Relaxed structures from a DFT study of an adlayer of SiH3 on Si-terminated C49-TiSi2(021) (axes a < c < b)

They can include metastable forms and reference structures, such as a clean host or a free molecule. Learned potentials proposed many of the starting structures, and made any amorphous part.

A slab (H21Si67Ti30), relaxed in rev-vdW-DF2 with the first 50 atoms held:
118
Lattice="11.7086 0 0 -1.6479 11.592 0 0 0 25" pbc="T T F"
Si 1.822 2.099 6
Si 10.859 4.418 6
Si 8.188 6.736 6
Si 5.517 9.055 6
Si 2.845 11.373 6
Si 8.806 2.053 6.371
Si 6.135 4.371 6.371
Si 3.464 6.689 6.371
Si 0.793 9.008 6.371
Si 9.83 11.326 6.371
Ti 7.108 0.096 7.026
Ti 4.437 2.414 7.026
Ti 1.766 4.732 7.026
Ti -0.906 7.051 7.026
Ti 8.132 9.369 7.026
Ti 11.299 2.226 7.299
Ti 8.627 4.544 7.299
Ti 5.956 6.863 7.299
Ti 3.285 9.181 7.299
Ti 0.614 11.499 7.299
Si 9.6 0.269 7.954
Si 6.929 2.587 7.954
Si 4.258 4.906 7.954
Si 1.586 7.224 7.954
Si -1.085 9.543 7.954
Si 4.876 0.222 8.325
Si 2.205 2.541 8.325
Si -0.466 4.859 8.325
Si 8.571 7.177 8.325
Si 5.9 9.496 8.325
Si 0.732 0.844 9.162
Si 9.77 3.162 9.162
Si 7.098 5.481 9.162
Si 4.427 7.799 9.162
Si 1.756 10.117 9.162
Si 7.717 0.797 9.533
Si 5.045 3.115 9.533
Si 2.374 5.434 9.533
Si -0.297 7.752 9.533
Si 8.74 10.07 9.533
Ti 3.347 1.158 10.188
Ti 0.676 3.477 10.188
Ti 9.713 5.795 10.188
Ti 7.042 8.114 10.188
Ti 4.371 10.432 10.188
Ti 10.209 0.97 10.46
Ti 7.538 3.289 10.46
Ti 4.866 5.607 10.46
Ti 2.195 7.926 10.46
Ti -0.476 10.244 10.46
Si 3.176 3.663 11.135
Si 0.511 5.983 11.131
Si 9.537 8.298 11.145
Si 6.87 10.621 11.14
Si 5.848 1.337 11.168
Si 10.144 3.587 11.448
Si 1.113 1.274 11.455
Si 7.463 5.908 11.462
Si 4.792 8.238 11.469
Si 2.143 10.557 11.459
Si 8.668 1.901 12.289
Si 5.996 4.19 12.326
Si 3.341 6.545 12.319
Si 0.679 8.859 12.294
Si 9.709 11.187 12.304
Si 1.264 4.173 12.836
Si 10.323 6.482 12.843
Si 3.937 1.848 12.889
Si 7.626 8.813 12.87
Si 4.974 11.118 12.887
Ti 8.589 4.494 13.221
Ti 5.916 6.823 13.249
Ti 0.567 11.415 13.249
Ti 11.235 2.151 13.256
Ti 3.209 9.132 13.265
Ti 3.8 4.422 13.595
Ti 1.178 6.699 13.619
Ti 10.197 9.035 13.57
Ti 7.518 11.37 13.635
Ti 6.502 2.1 13.661
Si 1.932 2.277 14.202
Si 10.981 4.598 14.241
Si 4.71 0.032 14.299
Si 8.409 6.996 14.26
Si 5.65 9.218 14.271
Si 9 2.247 14.567
Si 6.312 4.725 14.635
Si 0.909 9.151 14.592
Si 10.002 11.453 14.6
Si 3.621 6.88 14.712
H 3.92 4.32 15.53
H 6.316 1.823 15.629
H 1.324 6.494 15.562
H 7.526 11.426 15.583
Si 2.904 3.238 16.034
Si -0.026 5.854 16.046
Si 6.487 10.378 16.093
Si 6.625 3.204 16.321
H -0.875 6.999 16.454
Si 8.314 6.99 16.625
Si 2.721 11.308 16.621
H 3.754 2.277 16.78
H 5.503 11.232 16.817
H 3.092 9.896 16.936
H 1.257 11.457 16.895
H 7.969 3.124 16.969
H 2.069 3.981 17.014
H 6.875 7.093 17.013
H 8.8 5.65 17.092
Si 3.881 7.088 17.05
H 7.302 9.617 17.078
H 0.403 5.122 17.27
H 9.077 8.054 17.346
H 5.589 3.266 17.398
H 4.775 8.22 17.444
H 5.13 0.616 17.548
H 4.466 5.823 17.605
H 2.545 7.306 17.694

A slab (H21Si67Ti30), relaxed in rev-vdW-DF2 with the first 50 atoms held:
118
Lattice="11.7086 0 0 -1.6479 11.592 0 0 0 25" pbc="T T F"
Si 1.822 2.099 6
Si 10.859 4.418 6
Si 8.188 6.736 6
Si 5.517 9.055 6
Si 2.845 11.373 6
Si 8.806 2.053 6.371
Si 6.135 4.371 6.371
Si 3.464 6.689 6.371
Si 0.793 9.008 6.371
Si 9.83 11.326 6.371
Ti 7.108 0.096 7.026
Ti 4.437 2.414 7.026
Ti 1.766 4.732 7.026
Ti -0.906 7.051 7.026
Ti 8.132 9.369 7.026
Ti 11.299 2.226 7.299
Ti 8.627 4.544 7.299
Ti 5.956 6.863 7.299
Ti 3.285 9.181 7.299
Ti 0.614 11.499 7.299
Si 9.6 0.269 7.954
Si 6.929 2.587 7.954
Si 4.258 4.906 7.954
Si 1.586 7.224 7.954
Si -1.085 9.543 7.954
Si 4.876 0.222 8.325
Si 2.205 2.541 8.325
Si -0.466 4.859 8.325
Si 8.571 7.177 8.325
Si 5.9 9.496 8.325
Si 0.732 0.844 9.162
Si 9.77 3.162 9.162
Si 7.098 5.481 9.162
Si 4.427 7.799 9.162
Si 1.756 10.117 9.162
Si 7.717 0.797 9.533
Si 5.045 3.115 9.533
Si 2.374 5.434 9.533
Si -0.297 7.752 9.533
Si 8.74 10.07 9.533
Ti 3.347 1.158 10.188
Ti 0.676 3.477 10.188
Ti 9.713 5.795 10.188
Ti 7.042 8.114 10.188
Ti 4.371 10.432 10.188
Ti 10.209 0.97 10.46
Ti 7.538 3.289 10.46
Ti 4.866 5.607 10.46
Ti 2.195 7.926 10.46
Ti -0.476 10.244 10.46
Si 5.846 1.333 11.139
Si 3.169 3.656 11.107
Si 0.511 5.979 11.129
Si 9.543 8.3 11.14
Si 6.871 10.623 11.137
Si 1.132 1.308 11.488
Si 10.154 3.585 11.475
Si 7.487 5.912 11.456
Si 4.79 8.243 11.468
Si 2.137 10.557 11.47
Si 8.685 1.912 12.328
Si 3.342 6.55 12.333
Si 0.671 8.869 12.304
Si 9.709 11.201 12.304
Si 6.028 4.25 12.369
Si 3.93 1.804 12.778
Si 1.258 4.161 12.802
Si 10.332 6.481 12.854
Si 7.629 8.827 12.854
Si 4.959 11.107 12.871
Ti 5.929 6.824 13.21
Ti 11.268 2.145 13.302
Ti 8.592 4.503 13.255
Ti 3.199 9.103 13.268
Ti 0.54 11.441 13.277
Ti 6.464 2.069 13.585
Ti 3.79 4.338 13.551
Ti 1.147 6.719 13.612
Ti 10.184 9.04 13.573
Ti 7.49 11.377 13.621
Si 11.035 4.585 14.249
Si 8.425 7.009 14.229
Si 2.1 2.396 14.252
Si 5.654 9.213 14.26
Si 3.029 11.587 14.27
Si 0.907 9.149 14.608
Si 9.944 11.438 14.613
Si 8.858 2.253 14.712
Si 6.394 4.817 14.726
Si 3.859 6.859 14.768
H 3.088 5.415 14.934
H 6.031 2.03 15.449
H 7.446 11.47 15.544
Si 4.943 3.203 15.551
H 1.259 6.692 15.57
Si 0.414 5.489 16.087
Si 6.491 10.363 16.084
Si 8.547 7.044 16.587
Si 2.682 11.448 16.612
H 1.417 4.565 16.696
H 5.488 11.166 16.839
H 2.903 0.215 16.887
Si 9.175 2.552 17.029
H 4.791 3.17 17.038
H 8.978 5.686 17.031
H 7.37 9.626 17.032
H 2.879 10.022 17.013
H -0.395 6.159 17.142
Si 3.967 7.11 17.116
H 7.161 7.256 17.097
H 9.46 8.068 17.185
H 10.334 3.455 17.323
H 5.203 0.723 17.465
H 4.813 8.289 17.474
H 9.467 1.224 17.66
H 7.946 3.127 17.663
H 4.574 5.883 17.724
H 2.607 7.314 17.709

A slab (H21Si67Ti30), relaxed in rev-vdW-DF2 with the first 50 atoms held:
118
Lattice="11.7086 0 0 -1.6479 11.592 0 0 0 25" pbc="T T F"
Si 1.822 2.099 6
Si 10.859 4.418 6
Si 8.188 6.736 6
Si 5.517 9.055 6
Si 2.845 11.373 6
Si 8.806 2.053 6.371
Si 6.135 4.371 6.371
Si 3.464 6.689 6.371
Si 0.793 9.008 6.371
Si 9.83 11.326 6.371
Ti 7.108 0.096 7.026
Ti 4.437 2.414 7.026
Ti 1.766 4.732 7.026
Ti -0.906 7.051 7.026
Ti 8.132 9.369 7.026
Ti 11.299 2.226 7.299
Ti 8.627 4.544 7.299
Ti 5.956 6.863 7.299
Ti 3.285 9.181 7.299
Ti 0.614 11.499 7.299
Si 9.6 0.269 7.954
Si 6.929 2.587 7.954
Si 4.258 4.906 7.954
Si 1.586 7.224 7.954
Si -1.085 9.543 7.954
Si 4.876 0.222 8.325
Si 2.205 2.541 8.325
Si -0.466 4.859 8.325
Si 8.571 7.177 8.325
Si 5.9 9.496 8.325
Si 0.732 0.844 9.162
Si 9.77 3.162 9.162
Si 7.098 5.481 9.162
Si 4.427 7.799 9.162
Si 1.756 10.117 9.162
Si 7.717 0.797 9.533
Si 5.045 3.115 9.533
Si 2.374 5.434 9.533
Si -0.297 7.752 9.533
Si 8.74 10.07 9.533
Ti 3.347 1.158 10.188
Ti 0.676 3.477 10.188
Ti 9.713 5.795 10.188
Ti 7.042 8.114 10.188
Ti 4.371 10.432 10.188
Ti 10.209 0.97 10.46
Ti 7.538 3.289 10.46
Ti 4.866 5.607 10.46
Ti 2.195 7.926 10.46
Ti -0.476 10.244 10.46
Si 5.85 1.341 11.147
Si 3.173 3.656 11.127
Si 0.508 5.979 11.133
Si 9.547 8.294 11.142
Si 6.867 10.623 11.135
Si 1.139 1.311 11.486
Si 10.141 3.585 11.48
Si 7.477 5.911 11.459
Si 4.793 8.23 11.476
Si 2.132 10.548 11.468
Si 8.676 1.907 12.332
Si 6.004 4.218 12.31
Si 3.339 6.543 12.323
Si 0.671 8.863 12.317
Si 9.722 11.194 12.315
Si 3.931 1.839 12.822
Si 1.255 4.15 12.809
Si 7.621 8.813 12.843
Si 10.322 6.456 12.881
Si 4.962 11.107 12.885
Ti 5.916 6.773 13.242
Ti 11.287 2.147 13.273
Ti 8.538 4.494 13.269
Ti 3.207 9.109 13.296
Ti 0.552 11.453 13.257
Ti 6.501 2.068 13.639
Ti 3.776 4.378 13.576
Ti 1.172 6.691 13.628
Ti 10.164 9.033 13.57
Ti 7.517 11.368 13.616
Si 8.397 6.985 14.229
Si 2.97 11.576 14.238
Si 2.086 2.428 14.299
Si 11.004 4.555 14.255
Si 5.67 9.186 14.266
Si 6.221 4.542 14.614
Si 0.883 9.16 14.627
Si 8.987 2.251 14.719
Si 3.615 6.786 14.713
Si 9.916 11.399 14.7
H 7.337 11.543 15.513
H 6.543 1.963 15.617
H 1.248 6.643 15.562
Si 5.256 1.202 16.094
Si 0.363 5.472 16.093
Si 6.705 10.211 16.061
H 4.269 2.209 16.574
Si 8.483 6.937 16.591
H 1.333 4.565 16.773
H 7.821 9.517 16.754
Si 0.681 0.244 16.873
H 0.496 11.519 16.912
H 8.871 5.548 16.972
Si 3.887 7.109 17.036
Si 9.134 2.568 17.055
H -0.483 6.181 17.092
H 7.092 7.162 17.085
H 5.778 10.77 17.081
H 5.793 0.423 17.246
H 0.496 1.674 17.272
H 9.411 7.902 17.258
H 10.254 3.482 17.445
H 4.734 8.303 17.351
H 7.846 3.147 17.557
H 9.354 1.252 17.738
H 4.52 5.902 17.657
H 2.541 7.326 17.662
H 10.046 10.957 17.871

A slab (H30Si70Ti30), relaxed in rev-vdW-DF2 with the first 50 atoms held:
130
Lattice="11.7086 0 0 -1.6479 11.592 0 0 0 25" pbc="T T F"
Si 1.822 2.099 6
Si 10.859 4.418 6
Si 8.188 6.736 6
Si 5.517 9.055 6
Si 2.845 11.373 6
Si 8.806 2.053 6.371
Si 6.135 4.371 6.371
Si 3.464 6.689 6.371
Si 0.793 9.008 6.371
Si 9.83 11.326 6.371
Ti 7.108 0.096 7.026
Ti 4.437 2.414 7.026
Ti 1.766 4.732 7.026
Ti -0.906 7.051 7.026
Ti 8.132 9.369 7.026
Ti 11.299 2.226 7.299
Ti 8.627 4.544 7.299
Ti 5.956 6.863 7.299
Ti 3.285 9.181 7.299
Ti 0.614 11.499 7.299
Si 9.6 0.269 7.954
Si 6.929 2.587 7.954
Si 4.258 4.906 7.954
Si 1.586 7.224 7.954
Si -1.085 9.543 7.954
Si 4.876 0.222 8.325
Si 2.205 2.541 8.325
Si -0.466 4.859 8.325
Si 8.571 7.177 8.325
Si 5.9 9.496 8.325
Si 0.732 0.844 9.162
Si 9.77 3.162 9.162
Si 7.098 5.481 9.162
Si 4.427 7.799 9.162
Si 1.756 10.117 9.162
Si 7.717 0.797 9.533
Si 5.045 3.115 9.533
Si 2.374 5.434 9.533
Si -0.297 7.752 9.533
Si 8.74 10.07 9.533
Ti 3.347 1.158 10.188
Ti 0.676 3.477 10.188
Ti 9.713 5.795 10.188
Ti 7.042 8.114 10.188
Ti 4.371 10.432 10.188
Ti 10.209 0.97 10.46
Ti 7.538 3.289 10.46
Ti 4.866 5.607 10.46
Ti 2.195 7.926 10.46
Ti -0.476 10.244 10.46
Si 5.845 1.342 11.131
Si 3.181 3.658 11.13
Si 0.507 5.977 11.141
Si 9.539 8.301 11.131
Si 6.874 10.614 11.13
Si 1.093 1.266 11.472
Si 10.136 3.584 11.469
Si 7.476 5.901 11.463
Si 4.791 8.217 11.46
Si 2.116 10.546 11.456
Si 8.665 1.891 12.336
Si 6.007 4.213 12.315
Si 3.319 6.519 12.298
Si 0.65 8.859 12.314
Si 9.679 11.17 12.319
Si 3.927 1.853 12.836
Si 10.3 6.487 12.841
Si 7.631 8.789 12.842
Si 4.974 11.109 12.826
Si 1.281 4.133 12.854
Ti 11.219 2.172 13.249
Ti 8.585 4.465 13.243
Ti 5.9 6.782 13.232
Ti 3.21 9.115 13.222
Ti 0.553 11.424 13.251
Ti 6.49 2.08 13.618
Ti 3.846 4.403 13.601
Ti 1.149 6.709 13.564
Ti 10.169 9.053 13.612
Ti 7.503 11.345 13.614
Si -0.647 4.653 14.24
Si 8.344 6.879 14.233
Si 5.626 9.173 14.175
Si 3.001 11.548 14.165
Si 1.93 2.233 14.259
Si 6.307 4.528 14.699
Si 3.598 6.867 14.679
Si 0.898 9.081 14.703
Si 9.997 11.525 14.711
Si 8.994 2.237 14.752
H 6.536 2.031 15.543
H 3.975 4.18 15.534
H 9.948 9.171 15.539
H 7.323 11.383 15.545
Si 5.348 1.123 16.018
Si 2.583 3.606 15.995
Si 9.55 7.728 16.021
Si 6.58 10.094 16.033
H 1.744 4.821 16.116
H -0.871 7.059 16.316
H 4.365 2.066 16.595
Si -0.487 4.73 16.61
H 7.608 9.294 16.735
H 6.024 6.786 16.837
Si 1.494 9.941 16.834
Si 6.548 5.382 16.894
H 1.182 11.408 16.88
H 0.011 3.376 17.012
Si 3.409 7.035 17.036
H 2.974 9.826 16.993
H 5.61 10.58 17.043
Si 0.007 0.083 17.068
H 5.947 0.373 17.147
Si 8.671 2.263 17.133
H 9.813 4.884 17.089
H 7.966 5.5 17.334
H 0.331 5.748 17.332
H 1.976 7.35 17.326
H 8.882 7.997 17.324
H 2.846 3.093 17.37
H 7.542 3.198 17.408
H 10.324 0.226 17.586
H 8.18 0.924 17.563
H 0.831 1.214 17.59
H -1.138 10.392 17.645
H 3.676 5.701 17.657
H 4.274 8.051 17.706
H 5.772 4.623 17.923
H 9.802 2.616 18.033
H 0.83 9.281 18

A slab (H30Si70Ti30), relaxed in rev-vdW-DF2 with the first 50 atoms held:
130
Lattice="11.7086 0 0 -1.6479 11.592 0 0 0 25" pbc="T T F"
Si 1.822 2.099 6
Si 10.859 4.418 6
Si 8.188 6.736 6
Si 5.517 9.055 6
Si 2.845 11.373 6
Si 8.806 2.053 6.371
Si 6.135 4.371 6.371
Si 3.464 6.689 6.371
Si 0.793 9.008 6.371
Si 9.83 11.326 6.371
Ti 7.108 0.096 7.026
Ti 4.437 2.414 7.026
Ti 1.766 4.732 7.026
Ti -0.906 7.051 7.026
Ti 8.132 9.369 7.026
Ti 11.299 2.226 7.299
Ti 8.627 4.544 7.299
Ti 5.956 6.863 7.299
Ti 3.285 9.181 7.299
Ti 0.614 11.499 7.299
Si 9.6 0.269 7.954
Si 6.929 2.587 7.954
Si 4.258 4.906 7.954
Si 1.586 7.224 7.954
Si -1.085 9.543 7.954
Si 4.876 0.222 8.325
Si 2.205 2.541 8.325
Si -0.466 4.859 8.325
Si 8.571 7.177 8.325
Si 5.9 9.496 8.325
Si 0.732 0.844 9.162
Si 9.77 3.162 9.162
Si 7.098 5.481 9.162
Si 4.427 7.799 9.162
Si 1.756 10.117 9.162
Si 7.717 0.797 9.533
Si 5.045 3.115 9.533
Si 2.374 5.434 9.533
Si -0.297 7.752 9.533
Si 8.74 10.07 9.533
Ti 3.347 1.158 10.188
Ti 0.676 3.477 10.188
Ti 9.713 5.795 10.188
Ti 7.042 8.114 10.188
Ti 4.371 10.432 10.188
Ti 10.209 0.97 10.46
Ti 7.538 3.289 10.46
Ti 4.866 5.607 10.46
Ti 2.195 7.926 10.46
Ti -0.476 10.244 10.46
Si 5.852 1.338 11.132
Si 3.175 3.662 11.141
Si 0.503 5.982 11.13
Si 9.543 8.294 11.131
Si 6.869 10.617 11.13
Si 1.098 1.267 11.469
Si 10.137 3.579 11.472
Si 7.472 5.898 11.456
Si 4.79 8.218 11.461
Si 2.119 10.55 11.463
Si 8.673 1.881 12.32
Si 6.008 4.208 12.314
Si 3.315 6.522 12.298
Si 0.655 8.859 12.315
Si 9.69 11.163 12.336
Si 3.949 1.837 12.842
Si 10.319 6.467 12.835
Si 7.628 8.806 12.826
Si 4.956 11.11 12.842
Si 1.24 4.169 12.855
Ti 11.255 2.14 13.25
Ti 5.901 6.779 13.222
Ti 3.213 9.115 13.232
Ti 0.541 11.447 13.243
Ti 8.561 4.474 13.251
Ti 6.507 2.069 13.613
Ti 3.809 4.4 13.564
Ti 1.146 6.747 13.601
Ti 10.184 9.037 13.617
Ti 7.505 11.343 13.614
Si 2.025 2.334 14.24
Si 8.34 6.915 14.164
Si 5.62 9.179 14.177
Si 2.965 11.548 14.234
Si 10.975 4.544 14.259
Si 8.978 2.246 14.711
Si 6.193 4.486 14.703
Si 3.62 6.847 14.679
Si 0.925 9.201 14.698
Si 9.986 11.538 14.752
H 6.651 1.87 15.541
H 0.903 6.846 15.534
H 10.136 9.073 15.541
H 7.57 11.167 15.546
Si 5.277 1.273 16.021
Si 0.53 5.387 15.996
Si 9.388 7.779 16.018
Si 6.386 10.265 16.033
H 1.851 4.728 16.122
H 4.432 2.455 16.305
Si 2.078 2.504 16.61
H 10.45 6.939 16.614
H 5.449 11.185 16.712
Si 6.96 5.196 16.834
H 3.195 9.24 16.843
H 8.456 5.093 16.88
Si 1.73 9.558 16.896
H 0.666 2.803 17.013
H 6.637 6.645 16.994
Si 3.813 6.685 17.036
H 2.431 1.13 17.088
Si 9.119 2.339 17.068
H 8.549 8.281 17.131
H 6.987 9.384 17.064
Si 10.056 11.221 17.134
H 5.628 0.655 17.329
H 2.968 3.457 17.334
H 4.327 5.311 17.327
H 1.644 10.978 17.337
H -0.018 5.579 17.368
H -0.574 10.226 17.407
H 9.465 0.984 17.585
H 7.778 2.651 17.647
H 10.12 3.32 17.587
H 8.797 10.553 17.565
H 2.455 6.762 17.658
H 4.698 7.684 17.707
H 1.088 8.68 17.924
H 0.194 0.795 18.036
H 6.399 4.444 17.998

A slab (H30Si70Ti30), relaxed in rev-vdW-DF2 with the first 50 atoms held:
130
Lattice="11.7086 0 0 -1.6479 11.592 0 0 0 25" pbc="T T F"
Si 1.822 2.099 6
Si 10.859 4.418 6
Si 8.188 6.736 6
Si 5.517 9.055 6
Si 2.845 11.373 6
Si 8.806 2.053 6.371
Si 6.135 4.371 6.371
Si 3.464 6.689 6.371
Si 0.793 9.008 6.371
Si 9.83 11.326 6.371
Ti 7.108 0.096 7.026
Ti 4.437 2.414 7.026
Ti 1.766 4.732 7.026
Ti -0.906 7.051 7.026
Ti 8.132 9.369 7.026
Ti 11.299 2.226 7.299
Ti 8.627 4.544 7.299
Ti 5.956 6.863 7.299
Ti 3.285 9.181 7.299
Ti 0.614 11.499 7.299
Si 9.6 0.269 7.954
Si 6.929 2.587 7.954
Si 4.258 4.906 7.954
Si 1.586 7.224 7.954
Si -1.085 9.543 7.954
Si 4.876 0.222 8.325
Si 2.205 2.541 8.325
Si -0.466 4.859 8.325
Si 8.571 7.177 8.325
Si 5.9 9.496 8.325
Si 0.732 0.844 9.162
Si 9.77 3.162 9.162
Si 7.098 5.481 9.162
Si 4.427 7.799 9.162
Si 1.756 10.117 9.162
Si 7.717 0.797 9.533
Si 5.045 3.115 9.533
Si 2.374 5.434 9.533
Si -0.297 7.752 9.533
Si 8.74 10.07 9.533
Ti 3.347 1.158 10.188
Ti 0.676 3.477 10.188
Ti 9.713 5.795 10.188
Ti 7.042 8.114 10.188
Ti 4.371 10.432 10.188
Ti 10.209 0.97 10.46
Ti 7.538 3.289 10.46
Ti 4.866 5.607 10.46
Ti 2.195 7.926 10.46
Ti -0.476 10.244 10.46
Si 5.851 1.343 11.139
Si 3.163 3.666 11.14
Si 0.513 5.971 11.144
Si 9.548 8.296 11.134
Si 6.872 10.618 11.135
Si 1.104 1.28 11.461
Si 10.135 3.588 11.477
Si 7.482 5.889 11.455
Si 4.808 8.239 11.457
Si 2.115 10.551 11.46
Si 8.68 1.897 12.336
Si 6.002 4.206 12.329
Si 3.36 6.566 12.305
Si 0.652 8.859 12.334
Si 9.691 11.177 12.296
Si 7.658 8.798 12.821
Si 3.933 1.836 12.872
Si 1.233 4.145 12.873
Si 10.319 6.471 12.884
Si 4.958 11.126 12.854
Ti 5.936 6.781 13.202
Ti 3.22 9.134 13.221
Ti 0.529 11.424 13.242
Ti 11.24 2.158 13.252
Ti 8.558 4.474 13.266
Ti 6.514 2.084 13.615
Ti 3.791 4.454 13.596
Ti 1.22 6.704 13.616
Ti 10.178 9.056 13.611
Ti 7.503 11.363 13.609
Si 8.335 6.901 14.236
Si 5.676 9.177 14.157
Si 2.964 11.532 14.248
Si 1.994 2.292 14.296
Si 11.005 4.613 14.338
Si 9.979 11.526 14.586
Si 6.214 4.584 14.711
Si 0.983 9.109 14.716
Si 8.957 2.277 14.76
Si 3.86 7.077 14.767
H 3.612 4.213 15.378
Si 2.331 5.334 15.44
H 1.096 6.509 15.415
H 6.605 1.885 15.541
H 9.972 9.223 15.536
H 7.409 11.374 15.542
Si 5.231 1.288 16.019
Si 9.432 7.843 16.04
Si 6.394 10.286 16.021
H 4.358 2.464 16.269
H 10.654 7.153 16.512
Si 1.961 1.849 16.632
H 5.254 11.022 16.601
Si 10.946 4.738 16.711
H 2.784 0.623 16.86
H 2.139 5.069 16.886
H 0.567 1.467 16.992
Si 9.107 1.871 17.14
Si 6.303 4.635 17.073
H 9.535 5.006 17.114
Si 4.242 7.631 17.06
Si 0.943 9.375 17.073
H 7.159 9.618 17.103
H -0.362 3.394 17.223
H 8.623 8.245 17.223
H 3.924 9.086 17.192
H 5.564 0.686 17.34
H 5.704 7.477 17.334
H 10.307 1.01 17.374
H 0.111 5.728 17.403
H 7.915 1.055 17.513
H -0.395 9.915 17.479
H 2.454 2.91 17.568
H 6.671 3.279 17.586
H 4.952 4.945 17.637
H 7.296 5.617 17.607
H 1.996 10.297 17.591
H 1.137 8.04 17.725
H 9.11 3.003 18.105
H 3.473 6.891 18.104

A slab (H30Si70Ti30), relaxed in rev-vdW-DF2 with the first 50 atoms held:
130
Lattice="11.7086 0 0 -1.6479 11.592 0 0 0 25" pbc="T T F"
Si 1.822 2.099 6
Si 10.859 4.418 6
Si 8.188 6.736 6
Si 5.517 9.055 6
Si 2.845 11.373 6
Si 8.806 2.053 6.371
Si 6.135 4.371 6.371
Si 3.464 6.689 6.371
Si 0.793 9.008 6.371
Si 9.83 11.326 6.371
Ti 7.108 0.096 7.026
Ti 4.437 2.414 7.026
Ti 1.766 4.732 7.026
Ti -0.906 7.051 7.026
Ti 8.132 9.369 7.026
Ti 11.299 2.226 7.299
Ti 8.627 4.544 7.299
Ti 5.956 6.863 7.299
Ti 3.285 9.181 7.299
Ti 0.614 11.499 7.299
Si 9.6 0.269 7.954
Si 6.929 2.587 7.954
Si 4.258 4.906 7.954
Si 1.586 7.224 7.954
Si -1.085 9.543 7.954
Si 4.876 0.222 8.325
Si 2.205 2.541 8.325
Si -0.466 4.859 8.325
Si 8.571 7.177 8.325
Si 5.9 9.496 8.325
Si 0.732 0.844 9.162
Si 9.77 3.162 9.162
Si 7.098 5.481 9.162
Si 4.427 7.799 9.162
Si 1.756 10.117 9.162
Si 7.717 0.797 9.533
Si 5.045 3.115 9.533
Si 2.374 5.434 9.533
Si -0.297 7.752 9.533
Si 8.74 10.07 9.533
Ti 3.347 1.158 10.188
Ti 0.676 3.477 10.188
Ti 9.713 5.795 10.188
Ti 7.042 8.114 10.188
Ti 4.371 10.432 10.188
Ti 10.209 0.97 10.46
Ti 7.538 3.289 10.46
Ti 4.866 5.607 10.46
Ti 2.195 7.926 10.46
Ti -0.476 10.244 10.46
Si 5.847 1.343 11.146
Si 3.172 3.656 11.097
Si 0.494 5.982 11.132
Si 9.551 8.293 11.142
Si 6.868 10.617 11.139
Si 1.113 1.299 11.486
Si 10.129 3.579 11.479
Si 7.499 5.905 11.461
Si 4.802 8.233 11.459
Si 2.108 10.534 11.477
Si 6.046 4.227 12.305
Si 3.355 6.541 12.304
Si 0.643 8.841 12.331
Si 9.695 11.194 12.325
Si 8.664 1.9 12.362
Si 1.242 4.164 12.708
Si 3.92 1.814 12.817
Si 7.652 8.789 12.818
Si 10.307 6.464 12.904
Si 4.943 11.115 12.863
Ti 5.917 6.772 13.198
Ti 11.268 2.193 13.283
Ti 8.558 4.459 13.273
Ti 3.229 9.082 13.253
Ti 0.523 11.451 13.276
Ti 3.828 4.377 13.515
Ti 6.459 2.09 13.65
Ti 1.191 6.68 13.592
Ti 10.164 9.069 13.614
Ti 7.5 11.357 13.625
Si 2.011 2.476 14.241
Si 5.686 9.182 14.161
Si 2.927 11.5 14.229
Si 8.31 6.886 14.258
Si -0.655 4.612 14.358
H 5.208 3.518 14.664
Si 0.963 9.098 14.716
Si 9.905 11.48 14.704
Si 8.955 2.287 14.776
Si 6.356 4.74 14.797
Si 3.804 6.799 14.752
Si 2.171 4.974 15.323
H 1.24 6.351 15.409
H 9.943 9.209 15.535
H 6.437 1.861 15.628
H 7.415 11.39 15.56
Si 9.469 7.792 16.031
Si 6.451 10.249 16.035
Si 5.095 1.182 16.07
H 4.092 2.253 16.349
H -0.975 7.096 16.358
H 2.248 0.088 16.66
Si 10.879 4.76 16.728
H 5.338 10.931 16.731
Si 0.799 0.456 16.795
H 2.146 4.795 16.811
H 0.775 1.926 17.031
Si 4.263 7.491 16.983
H 3.932 8.947 17.039
H 7.294 9.535 17.028
H 9.484 5.133 17.113
H 5.749 7.396 17.148
Si 1.086 9.074 17.087
Si 8.954 1.973 17.165
Si 6.231 4.614 17.168
H 5.465 0.515 17.349
H 11.172 3.393 17.253
H 8.758 8.138 17.294
H 0.112 5.683 17.427
H 7.77 1.139 17.518
H 10.149 1.152 17.524
H 1.528 7.705 17.489
H 6.475 3.209 17.614
H 4.843 4.928 17.623
H -0.282 9.265 17.66
H 1.997 10.08 17.711
H 7.204 5.507 17.864
H -1.406 11.325 17.982
H 8.895 3.156 18.063
H 3.6 6.802 18.127
